Relaxed structures: Pm-3n Nb3Au(111) on Pmn21 AgCu2PS4(010)

2 cells of Nb3Au(111) on 2 of AgCu2PS4(010), with [10-1] along [100]; the film is strained by +3.0% and −3.5% in the plane and +0.7% along its normal. The learned potential PET-MAD placed the film on the substrate, for up to three pairs of terminations. DFT then relaxed up to 6 Å on each side of the interface, with the rest of the substrate held and the rest of the film rigid, and the same atoms of each slab alone.

The interface (12 Ag, 16 Au, 24 Cu, 48 Nb, 12 P and 48 S atoms), relaxed in r2SCAN+rVV10:
160
Lattice="0 7.5813 0 -12.296 0 0 0 0 43.2" pbc="T T F"
S -6.962 2.127 6.759
S -0.814 2.127 6.759
S -6.961 5.477 6.771
S -0.813 5.477 6.771
S -10.281 3.796 7.267
S -4.133 3.796 7.267
Cu -9.032 1.991 7.558
Cu -2.884 1.991 7.558
Cu -9.034 5.6 7.563
Cu -2.886 5.6 7.563
P -6.2 3.799 7.667
P -0.052 3.799 7.667
Ag -6.213 0.015 8
Ag -0.065 0.015 8
S -9.833 0.005 8.183
S -3.685 0.005 8.183
Ag -9.222 3.795 9.736
S -6.677 3.792 9.728
Ag -3.074 3.795 9.736
S -0.529 3.792 9.728
P -9.245 0.003 10.177
P -3.097 0.003 10.177
S -7.184 -0.001 10.372
S -1.036 -0.001 10.372
Cu -12.283 1.934 10.9
Cu -6.135 1.934 10.9
Cu -12.289 5.644 10.906
Cu -6.141 5.644 10.906
S -10.017 1.702 11.074
S -3.869 1.702 11.074
S -10.021 5.887 11.074
S -3.873 5.887 11.074
S -6.934 2.115 13.066
S -0.786 2.115 13.066
S -6.934 5.466 13.066
S -0.786 5.466 13.066
Cu -9.191 1.875 13.21
Cu -3.043 1.875 13.21
Cu -9.191 5.706 13.21
Cu -3.043 5.706 13.21
S -10.262 3.791 13.804
S -4.114 3.791 13.804
P -6.172 3.791 14.011
P -0.024 3.791 14.011
Ag -12.283 0 14.257
Ag -6.136 0 14.257
S -9.785 0 14.358
S -3.637 0 14.358
S -6.711 3.791 16.013
S -0.563 3.791 16.013
Ag -9.209 3.791 16.114
Ag -3.062 3.791 16.114
P -9.246 0 16.36
P -3.098 0 16.36
S -7.188 0 16.567
S -1.04 0 16.567
Cu -12.265 1.916 17.161
Cu -6.117 1.916 17.161
Cu -12.265 5.666 17.161
Cu -6.117 5.666 17.161
S -10.008 1.676 17.304
S -3.86 1.676 17.304
S -10.008 5.906 17.304
S -3.86 5.906 17.304
S -6.923 5.487 19.246
S -6.889 2.062 19.27
S -0.806 2.143 19.305
S -0.799 5.43 19.276
Cu -9.164 5.595 19.424
Cu -3.083 5.594 19.418
Cu -9.152 1.742 19.477
Cu -3.072 1.935 19.485
S -10.258 3.738 20.088
P -6.3 3.802 20.343
S -4.152 3.769 20.27
Ag -0.255 0.023 20.506
P -0.126 3.802 20.457
S -10.008 7.423 20.461
Ag -6.011 7.532 20.465
S -3.539 7.482 20.729
P -9.084 1.08 21.8
Ag -9.676 3.828 22.513
P -3.265 6.685 22.667
S -7.565 7.522 22.729
Ag -4.201 4.376 22.845
S -1.04 6.732 22.835
S -6.557 3.45 23.198
S -1.864 3.09 23.297
S -10.389 6.106 23.783
Nb -2.306 0.897 24.126
Cu -6.899 1.47 24.228
Cu -7.967 4.791 24.282
Cu -0.736 4.959 24.327
S -10.499 1.762 24.457
Cu -0.265 2.559 24.922
S -4.361 1.52 25.236
Nb -12.081 7.331 25.177
Nb -8.786 7.384 25.196
S -6.269 6.223 25.274
Nb -10.327 4.278 25.409
Nb -5.767 3.589 25.467
Nb -2.808 3.655 25.572
Au -8.203 2.512 26.327
Au -2.196 6.338 26.285
Nb -6.115 0.615 26.855
Nb -10.96 1.582 26.913
Nb -1.772 1.578 26.93
Nb -0.145 4.42 26.946
Nb -7.944 5.391 26.952
Nb -4.756 5.411 27.036
Au -10.474 6.408 27.508
Au -4.229 2.636 27.875
Nb -8.36 0.657 28.415
Nb -9.918 3.511 28.406
Nb -6.828 3.556 28.536
Nb -2.169 4.467 28.533
Nb -3.762 7.28 28.506
Nb -0.677 7.383 28.494
Au -0.185 2.563 29.188
Au -6.366 6.353 29.202
Nb -10.445 0.626 29.932
Nb -5.88 1.564 29.914
Nb -11.944 5.388 29.895
Nb -8.989 5.42 29.936
Nb -2.747 1.56 30.023
Nb -4.306 4.496 30.004
Au -8.396 2.563 30.725
Au -2.248 6.353 30.725
Nb -0.246 0.668 31.449
Nb -1.795 3.574 31.404
Nb -6.394 4.459 31.449
Nb -7.943 7.365 31.404
Nb -10.978 3.553 31.478
Nb -4.83 7.343 31.478
Au -4.351 2.562 32.231
Au -10.499 6.352 32.231
Nb -2.352 0.614 33.014
Nb -9.987 1.588 33.009
Nb -8.5 4.405 33.014
Nb -3.839 5.378 33.009
Nb -6.936 1.6 33.06
Nb -0.788 5.391 33.06
Au -0.325 2.559 33.551
Au -6.473 6.349 33.551
Nb -5.938 3.665 34.44
Nb -12.086 7.455 34.44
Nb -4.509 0.595 34.475
Nb -2.779 3.457 34.49
Nb -10.657 4.386 34.475
Nb -8.927 7.248 34.49
Au -8.505 2.549 35.294
Au -2.357 6.34 35.294
Nb -6.64 0.519 35.826
Nb -1.743 1.487 35.803
Nb -11.127 1.794 35.823
Nb -0.492 4.309 35.826
Nb -7.891 5.278 35.803
Nb -4.979 5.584 35.823
Au -4.468 2.541 36.497
Au -10.616 6.331 36.497

The strained slab of Pm-3n Nb3Au(111) alone (16 Au and 48 Nb atoms), relaxed in r2SCAN+rVV10:
64
Lattice="0 7.5813 0 -12.296 0 0 0 0 24" pbc="T T F"
Nb -4.025 0.901 6.576
Nb -5.743 3.242 6.577
Nb -2.906 3.653 6.585
Nb -10.173 4.691 6.576
Nb -11.891 7.033 6.577
Nb -9.054 7.443 6.585
Au -8.392 2.58 7.017
Au -2.244 6.371 7.017
Nb -1.714 1.66 7.793
Nb -7.862 5.45 7.793
Nb -6.25 0.688 7.871
Nb -10.969 1.498 7.859
Nb -0.102 4.479 7.871
Nb -4.821 5.289 7.859
Au -4.25 2.569 8.841
Au -10.398 6.36 8.841
Nb -8.389 0.704 9.313
Nb -9.931 3.518 9.277
Nb -6.884 3.504 9.326
Nb -2.241 4.495 9.313
Nb -3.783 7.309 9.277
Nb -0.736 7.295 9.326
Au -0.221 2.554 10.128
Au -6.369 6.345 10.128
Nb -10.465 0.713 10.905
Nb -2.753 1.544 10.935
Nb -5.884 1.574 10.883
Nb -4.317 4.503 10.905
Nb -8.901 5.334 10.935
Nb -12.032 5.364 10.883
Au -8.415 2.554 11.644
Au -2.267 6.345 11.644
Nb -1.814 3.566 12.323
Nb -7.962 7.356 12.323
Nb -0.265 0.66 12.368
Nb -10.997 3.544 12.397
Nb -6.413 4.45 12.368
Nb -4.849 7.335 12.397
Au -4.37 2.553 13.15
Au -10.518 6.344 13.15
Nb -2.371 0.606 13.933
Nb -10.006 1.579 13.928
Nb -8.519 4.396 13.933
Nb -3.858 5.37 13.928
Nb -6.955 1.592 13.979
Nb -0.807 5.382 13.979
Au -0.344 2.55 14.47
Au -6.492 6.341 14.47
Nb -4.528 0.587 15.393
Nb -2.798 3.448 15.409
Nb -5.957 3.656 15.359
Nb -10.676 4.377 15.393
Nb -8.946 7.239 15.409
Nb -12.105 7.447 15.359
Au -8.524 2.54 16.213
Au -2.376 6.331 16.213
Nb -6.659 0.51 16.745
Nb -1.762 1.478 16.722
Nb -11.146 1.785 16.742
Nb -0.511 4.301 16.745
Nb -7.91 5.269 16.722
Nb -4.998 5.576 16.742
Au -4.487 2.532 17.416
Au -10.635 6.323 17.416

The interface (12 Ag, 16 Au, 24 Cu, 48 Nb, 12 P and 48 S atoms), relaxed in r2SCAN+rVV10:
160
Lattice="0 7.5813 0 -12.296 0 0 0 0 43.2" pbc="T T F"
S -6.962 2.127 7.058
S -0.814 2.127 7.058
S -6.961 5.477 7.071
S -0.813 5.477 7.071
S -10.281 3.796 7.566
S -4.133 3.796 7.566
Cu -9.032 1.991 7.857
Cu -2.884 1.991 7.857
Cu -9.034 5.6 7.862
Cu -2.886 5.6 7.862
P -6.2 3.799 7.966
P -0.052 3.799 7.966
Ag -6.213 0.015 8.299
Ag -0.065 0.015 8.299
S -9.833 0.005 8.482
S -3.685 0.005 8.482
Ag -9.222 3.795 10.035
S -6.677 3.792 10.027
Ag -3.074 3.795 10.035
S -0.529 3.792 10.027
P -9.245 0.003 10.476
P -3.097 0.003 10.476
S -7.184 -0.001 10.671
S -1.036 -0.001 10.671
Cu -12.283 1.934 11.199
Cu -6.135 1.934 11.199
Cu -12.289 5.644 11.205
Cu -6.141 5.644 11.205
S -10.017 1.702 11.373
S -3.869 1.702 11.373
S -10.021 5.887 11.373
S -3.873 5.887 11.373
S -6.934 2.115 13.366
S -0.786 2.115 13.366
S -6.934 5.466 13.366
S -0.786 5.466 13.366
Cu -9.191 1.875 13.509
Cu -3.043 1.875 13.509
Cu -9.191 5.706 13.509
Cu -3.043 5.706 13.509
S -10.262 3.791 14.103
S -4.114 3.791 14.103
P -6.172 3.791 14.31
P -0.024 3.791 14.31
Ag -12.283 0 14.556
Ag -6.136 0 14.556
S -9.785 0 14.657
S -3.637 0 14.657
S -6.711 3.791 16.312
S -0.563 3.791 16.312
Ag -9.209 3.791 16.413
Ag -3.062 3.791 16.413
P -9.246 0 16.659
P -3.098 0 16.659
S -7.188 0 16.866
S -1.04 0 16.866
Cu -12.265 1.916 17.46
Cu -6.117 1.916 17.46
Cu -12.265 5.666 17.46
Cu -6.117 5.666 17.46
S -10.008 1.676 17.603
S -3.86 1.676 17.603
S -10.008 5.906 17.603
S -3.86 5.906 17.603
S -6.804 2.107 19.648
S -0.728 2.084 19.595
Cu -9.044 2.258 19.608
Cu -3.018 1.974 19.71
S -0.736 5.444 19.656
S -6.87 5.47 19.724
Cu -3.001 5.525 19.712
Cu -9.165 5.726 19.739
S -9.663 0.261 20.506
P -0.032 3.747 20.618
S -10.21 3.891 20.616
P -6.143 3.774 20.71
S -4.033 3.777 20.694
S -3.51 7.53 20.685
Ag -12.202 0.004 20.888
Ag -6.076 0 21.041
P -9.677 7.072 22.391
S -0.855 3.527 22.54
P -3.023 0.589 22.598
S -6.77 3.392 22.668
Ag -9.37 3.394 22.93
Ag -3.256 4.54 23.096
S -7.685 6.787 23.188
S -1.02 7.421 23.18
S -4.311 6.852 23.772
S -10.176 0.976 24.028
Cu -0.183 1.835 24.031
S -10.581 5.476 24.276
S -4.041 2.437 24.44
Cu -7.456 4.8 24.495
Cu -6.527 0.462 24.671
Cu -0.379 4.271 24.666
Au -8.279 2.33 25.308
Au -2.196 6 25.336
Nb -8.907 6.929 25.617
Nb -11.791 7.169 25.663
Nb -4.247 0.474 26.003
Nb -5.614 3.402 25.978
Nb -2.443 3.016 26.081
Nb -10.462 4.082 26.168
Au -6.246 6.082 26.574
Au -12.279 2.139 26.654
Nb -6.652 1.322 27.342
Nb -8.228 4.205 27.383
Nb -0.507 5.135 27.363
Nb -2.119 0.371 27.451
Nb -9.672 1.215 27.525
Nb -3.657 5.02 27.454
Au -10.245 6.116 28.084
Au -4.117 2.278 28.241
Nb -4.627 7.014 28.839
Nb -12.283 0.368 28.858
Nb -10.772 3.224 28.883
Nb -1.516 3.256 28.9
Nb -6.158 4.207 28.855
Nb -7.674 7.047 28.888
Au -8.168 2.308 29.66
Au -2.029 6.042 29.665
Nb -10.223 0.359 30.409
Nb -5.623 1.266 30.435
Nb -2.509 1.287 30.387
Nb -4.085 4.174 30.424
Nb -11.735 5.087 30.43
Nb -8.71 5.108 30.36
Au -12.274 2.262 31.167
Au -6.125 6.052 31.167
Nb -6.572 3.279 31.845
Nb -0.423 7.07 31.845
Nb -8.127 0.358 31.888
Nb -9.697 3.254 31.912
Nb -1.979 4.149 31.888
Nb -3.55 7.045 31.912
Au -4.024 2.263 32.667
Au -10.172 6.054 32.667
Nb -6.015 0.312 33.462
Nb -10.69 1.29 33.473
Nb -1.438 1.321 33.511
Nb -12.163 4.103 33.462
Nb -7.586 5.112 33.511
Nb -4.542 5.08 33.473
Au -8.044 2.264 33.953
Au -1.896 6.055 33.953
Nb -2.494 3.339 34.935
Nb -8.642 7.13 34.935
Nb -3.865 0.371 34.962
Nb -5.523 3.118 34.988
Nb -10.013 4.162 34.962
Nb -11.671 6.909 34.988
Au -12.167 2.267 35.784
Au -6.019 6.058 35.784
Nb -1.692 0.185 36.199
Nb -6.677 1.195 36.203
Nb -9.513 1.547 36.221
Nb -7.84 3.975 36.199
Nb -0.529 4.986 36.203
Nb -3.365 5.337 36.221

The strained slab of Pm-3n Nb3Au(111) alone (16 Au and 48 Nb atoms), relaxed in r2SCAN+rVV10:
64
Lattice="0 7.5813 0 -12.296 0 0 0 0 24" pbc="T T F"
Au -8.279 2.297 6.566
Au -2.131 6.087 6.566
Nb -2.664 3.014 7.249
Nb -8.812 6.804 7.249
Nb -4.335 0.559 7.252
Nb -5.542 3.355 7.267
Nb -10.483 4.35 7.252
Nb -11.69 7.146 7.267
Au -0.039 2.293 7.764
Au -6.187 6.083 7.764
Nb -2.159 0.452 8.596
Nb -9.788 1.205 8.599
Nb -6.627 1.335 8.57
Nb -8.307 4.243 8.596
Nb -3.64 4.996 8.599
Nb -0.479 5.126 8.57
Au -4.153 2.289 9.505
Au -10.3 6.08 9.505
Nb -0.029 0.416 10.048
Nb -10.783 3.232 10.012
Nb -6.177 4.207 10.048
Nb -4.635 7.023 10.012
Nb -1.54 3.23 10.063
Nb -7.688 7.02 10.063
Au -8.196 2.272 10.842
Au -2.048 6.063 10.842
Nb -10.246 0.41 11.625
Nb -2.544 1.295 11.603
Nb -4.098 4.201 11.625
Nb -8.692 5.085 11.603
Nb -5.645 1.274 11.655
Nb -11.793 5.064 11.655
Au 0 2.271 12.363
Au -6.148 6.062 12.363
Nb -6.594 3.289 13.041
Nb -0.446 7.08 13.041
Nb -8.149 0.367 13.084
Nb -9.72 3.263 13.108
Nb -2.001 4.158 13.084
Nb -3.572 7.054 13.108
Au -4.047 2.273 13.863
Au -10.195 6.063 13.863
Nb -6.037 0.322 14.658
Nb -10.712 1.299 14.669
Nb -1.46 1.33 14.707
Nb -12.185 4.112 14.658
Nb -7.608 5.121 14.707
Nb -4.564 5.09 14.669
Au -8.066 2.273 15.149
Au -1.918 6.064 15.149
Nb -2.516 3.348 16.131
Nb -8.664 7.139 16.131
Nb -3.888 0.381 16.158
Nb -5.546 3.128 16.184
Nb -10.036 4.171 16.158
Nb -11.694 6.919 16.184
Au -12.189 2.277 16.98
Au -6.041 6.067 16.98
Nb -1.715 0.194 17.395
Nb -6.7 1.204 17.399
Nb -9.536 1.556 17.417
Nb -7.863 3.985 17.395
Nb -0.552 4.995 17.399
Nb -3.388 5.346 17.417
